Relaxed structures: P63/mmc La(0001) on P-3m1 MgCl2(0001)

12 cells of La(0001) on 13 of MgCl2(0001), with [01-10] along [7-5-20]; the film is strained by +0.3% and +0.3% in the plane and −0.2% along its normal. The learned potential PET-MAD placed the film on the substrate, for up to three pairs of terminations. DFT then relaxed up to 6 Å on each side of the interface, with the rest of the substrate held and the rest of the film rigid, and the same atoms of each slab alone.

The strained slab of P63/mmc La(0001) alone (La48), relaxed in r2SCAN+rVV10:
48
Lattice="-3.6148 12.5219 0 -9.0369 -9.3914 0 0 0 21.6" pbc="T T F"
La -4.46 -3.853 6.233
La -10.791 -2.282 6.242
La -3.628 -0.146 6.239
La -9.951 1.414 6.239
La -2.738 3.424 6.225
La -9.051 5.003 6.235
La -9.01 -8.54 6.257
La -8.161 -4.837 6.264
La -7.27 -1.265 6.26
La -6.29 2.41 6.258
La -5.455 6.118 6.254
La -4.56 9.693 6.254
La -9.635 -6.454 9.075
La -6.003 -5.417 9.059
La -8.728 -2.795 9.148
La -5.108 -1.76 9.068
La -1.491 -0.717 9.087
La -11.436 -0.195 9.066
La -7.816 0.848 9.074
La -4.197 1.901 9.119
La -10.523 3.467 9.113
La -6.922 4.504 9.095
La -3.292 5.542 9.053
La -6.013 8.161 9.137
La -9.008 -8.551 12.309
La -8.104 -4.898 12.309
La -4.489 -3.855 12.309
La -10.815 -2.29 12.309
La -7.201 -1.246 12.309
La -3.586 -0.203 12.309
La -9.912 1.362 12.309
La -6.297 2.406 12.309
La -2.682 3.449 12.309
La -9.008 5.015 12.309
La -5.393 6.058 12.309
La -4.489 9.711 12.309
La -9.61 -6.46 15.067
La -5.995 -5.417 15.067
La -8.706 -2.808 15.067
La -5.091 -1.764 15.067
La -1.477 -0.721 15.067
La -11.417 -0.199 15.067
La -7.803 0.844 15.067
La -4.188 1.888 15.067
La -10.514 3.453 15.067
La -6.899 4.497 15.067
La -3.284 5.54 15.067
La -5.995 8.149 15.067
